Relaxed structures from a DFT study of a regular Zn-O bond near the interface of amorphous Al2O3 on amorphous InGaZn4O7

They can include metastable forms and reference structures, such as a clean host or a free molecule. Learned potentials proposed many of the starting structures, and made any amorphous part.

A reaction's end (Al52Ga11H2In11O156Zn44), relaxed in HSE06:
276
Lattice="11 0 0 0 11 0 0 0 25.5228" pbc="T T T"
O 2.165 0.32 0.001
Al 3.607 1.349 0.043
Zn 3.565 4.391 0.036
Zn 0.546 1.34 0.19
O 5.507 3.873 0.163
O 8.558 7.773 0.175
Al 10.688 4.59 0.331
Zn 2.246 6.979 0.354
Zn 10.517 7.913 0.409
Zn 5.086 8.646 0.371
Ga 6.637 0.509 0.497
O 6.992 9.739 0.576
In 7.574 5.837 0.657
O 3.196 8.846 0.77
Zn 8.616 2.303 1.419
O 2.999 5.619 1.42
O 6.013 7.21 1.42
O 3.956 1.867 1.698
O 10.431 1.563 1.835
O 6.865 1.372 2.103
O 7.768 3.992 2.057
O 10.871 4.487 2.114
O 0.867 7.612 2.085
In 7.745 8.462 2.109
In 5.714 3.205 2.261
Zn 4.462 6.532 2.375
O 8.665 6.6 2.549
Zn 1.364 5.714 2.562
Zn 2.364 8.908 2.609
Zn 10.721 10.906 2.803
O 9.534 9.371 2.949
Ga 3.057 0.97 3.053
O 1.683 10.692 3.053
Zn 0.337 2.806 3.154
O 4.872 4.885 3.308
Zn 10.488 7.702 3.524
In 8.936 4.836 3.632
O 3.798 7.924 3.619
O 6.956 9.585 3.639
O 4.406 0.021 3.843
Zn 6.313 0.649 3.85
O 2.179 2.458 3.797
O 5.538 2.549 4.364
O 1.958 5.481 4.437
Zn 5.281 8.958 4.443
In 3.434 3.875 4.636
Ga 8.643 10.012 4.592
O 10.209 3.414 4.683
O 10.278 0.163 4.79
Zn 5.753 5.737 4.832
O 0.926 8.388 4.851
O 9.957 6.32 5.022
Zn 2.612 7.327 5.078
Zn 1.029 10.334 5.196
O 7.577 5.031 5.274
O 7.673 0.428 5.351
O 6.347 7.379 5.572
Zn 4.271 0.496 5.725
In 0.385 4.853 5.726
O 8.921 8.637 5.787
Zn 9.418 1.554 5.926
Ga 8.123 6.869 5.912
O 4.638 4.66 6.083
O 2.42 0.243 6.209
In 6.447 3.242 6.173
O 5.079 9.756 6.205
O 1.811 3.603 6.648
In 10.747 7.958 6.58
O 3.253 7.745 6.849
Zn 6.638 10.807 6.905
O 5.39 1.469 7.028
Zn 1.51 1.681 7.013
O 8.188 2.479 7.127
Zn 5.336 8.143 7.238
O 0.564 6.185 7.41
O 0.754 9.483 7.474
Zn 2.788 9.608 7.456
O 10.698 1.487 7.59
O 8.729 6.91 7.736
Zn 4.685 5.141 7.97
O 6.248 4.055 8.184
Zn 2.326 6.816 8.238
O 6.77 9.645 8.441
Zn 9.687 2.878 8.534
Ga 1.975 3.86 8.499
Zn 4.236 1.202 8.569
O 5.6 6.775 8.56
Zn 0.046 10.845 8.628
Zn 6.973 2.369 8.782
O 2.559 2.143 8.868
Zn 7.296 5.636 8.857
Zn 10.234 5.751 8.935
O 3.847 10.322 8.948
O 3.11 5.145 9.106
In 8.331 8.514 9.147
O 8.788 4.489 9.348
O 0.391 4.029 9.376
O 9.512 10.132 9.681
O 5.67 1.407 9.938
O 2.371 7.771 9.86
O 8.528 2.053 10.048
Zn 5.712 10.252 10.072
O 1.191 10.976 10.23
O 10.456 7.138 10.274
O 7.543 7.11 10.441
Zn 5.531 7.303 10.422
In 2.857 9.634 10.716
Ga 8.569 0.388 10.801
In 2.144 1.714 10.941
Ga 8.415 3.692 11.101
Ga 1.102 7.277 11.057
Zn 3.482 5.108 11.234
O 6.59 3.941 11.323
Zn 0.419 4.437 11.32
O 4.774 8.879 11.276
Ga 5.418 2.503 11.384
Zn 10.778 9.965 11.357
O 7.197 10.379 11.35
O 3.704 3.179 11.457
O 9.626 4.936 11.837
Zn 9 6.95 11.755
O 3.342 0.308 11.956
O 1.722 5.783 12.028
O 4.943 6.161 11.955
O 1.174 8.823 12.048
O 9.868 0.51 12.072
O 0.773 2.728 12.141
O 9.375 8.688 12.66
O 8.463 2.714 12.839
Zn 6.474 5.316 12.782
Zn 4.715 7.852 13.011
Zn 7.624 9.5 13.007
O 5.685 1.621 13.079
Ga 10.236 2.033 13.13
H 1.52 0.469 13.505
Al 4.194 0.548 13.458
O 8.04 6.188 13.624
Zn 10.994 8.507 13.68
H 9.385 0.228 13.846
Zn 9.688 5.151 13.786
O 2.981 7.549 13.879
O 0.823 0.914 13.991
Al 1.986 6.086 14.026
Ga 7.141 2.441 14.099
Zn 1.701 2.784 14.108
Zn 4.386 3.307 14.139
O 6.352 8.263 14.138
O 2.78 4.475 14.21
O 0.17 6.584 14.17
O 3.333 1.714 14.359
O 10.573 3.523 14.398
O 6.199 4.096 14.351
O 4.237 9.97 14.368
O 9.535 0.875 14.56
O 7.214 10.581 14.62
O 1.163 9.517 14.9
Al 7.606 7.25 14.994
Al 2.832 8.908 14.977
Al 5.813 9.745 15.309
Al 0.203 10.963 15.441
O 7.511 1.887 15.812
Al 8.272 0.257 15.863
O 1.752 6.005 15.929
O 9.136 7.643 15.869
O 4.346 5.73 16.029
Al 0.077 6.674 16.016
Al 10.739 3.679 16.136
Al 2.936 4.51 16.144
Al 5.884 4.759 16.11
O 9.709 10.212 16.123
O 1.505 3.283 16.217
O 4.595 3.288 16.215
O 6.846 6.335 16.267
O 10.063 5.299 16.522
O 5.287 0.101 16.591
O 3.164 8.386 16.617
O 6.465 8.884 16.728
O 0.799 0.695 16.832
Al 4.832 1.761 17.082
O 7.34 4.114 17.069
Al 9.693 8.804 17.08
O 9.77 2.777 17.226
O 0.294 8.049 17.173
Al 3.559 6.528 17.447
Al 1.626 2.005 17.47
Al 8.525 5.317 17.534
Al 7.856 2.434 17.562
O 7.764 0.127 17.691
Al 6.463 7.456 17.833
Al 1.874 8.603 17.846
O 3.263 1.504 17.909
O 3.039 4.777 17.922
Al 6.137 10.261 17.981
O 6.095 2.288 18.254
O 5.063 6.557 18.465
O 7.83 6.592 18.575
O 2.473 7.212 18.671
O 9.393 9.382 18.731
O 2.105 10.073 18.76
O 1.068 2.946 18.858
Al 10.164 3.044 19.089
O 9.207 4.579 19.089
O 6.022 8.825 19.089
Al 8.91 0.145 19.233
Al 3.302 0.301 19.208
O 8.739 1.92 19.162
O 5.054 0.083 19.331
Al 2.479 4.177 19.445
Al 5.702 3.11 19.734
O 3.902 3.133 20.09
O 6.456 4.689 20.069
O 1.158 5.282 20.084
Al 5.207 5.939 20.115
Al 9.997 8.492 20.103
O 10.649 0.249 20.242
Al 8.213 5.608 20.154
O 0.728 8.409 20.152
Al 2.057 6.95 20.357
Al 1.148 10.149 20.4
O 9.355 6.974 20.504
Al 5.057 8.66 20.573
O 7.722 10.816 20.559
O 3.586 5.604 20.667
O 2.439 0.389 20.761
Al 6.068 0.358 20.851
O 10.559 3.011 20.924
O 3.323 8.351 20.986
O 5.842 2.072 21.152
O 5.862 7.176 21.211
Al 0.584 4.34 21.424
Al 10.732 1.414 21.661
O 9.5 9.189 21.665
O 5.297 9.996 21.675
Al 4.189 2.653 21.845
O 8.365 5.532 22.035
O 2.207 3.743 22.056
O 1.838 6.645 22.148
Al 9.017 7.278 22.215
Al 8.38 10.495 22.224
O 0.92 10.09 22.344
O 9.224 1.13 22.519
Al 3.29 5.343 22.519
Al 2.333 0.314 22.558
O 3.924 1.157 22.767
O 4.707 4.085 22.825
Al 2.982 8.077 22.752
O 1.057 1.616 22.922
O 6.827 0.335 23.01
O 10.792 4.802 22.956
O 7.631 7.92 23.035
Al 5.97 7.221 23.099
O 4.209 6.834 23.18
Al 8.959 4.571 23.345
O 10.432 7.494 23.281
O 7.555 3.377 23.41
Al 10.596 9.317 23.36
Al 5.057 10.582 23.385
O 3.24 9.856 23.483
Al 7.898 1.658 23.555
Al 0.82 6.359 23.652
Al 1.635 3.263 23.773
O 8.947 9.958 23.894
Al 6.037 4.212 24.003
O 2.272 5.092 24.087
O 5.749 8.877 24.09
O 6.524 5.875 24.227
O 1.933 7.877 24.217
Al 7.69 8.901 24.557
O 2.994 2.736 24.774
Al 2.109 9.579 25
O 5.037 0.422 25.081
O 0.376 3.163 25.092
O 9.077 4.752 25.121
O 0.289 9.549 25.067
O 8.019 1.475 25.277
O 0.345 6.156 25.419
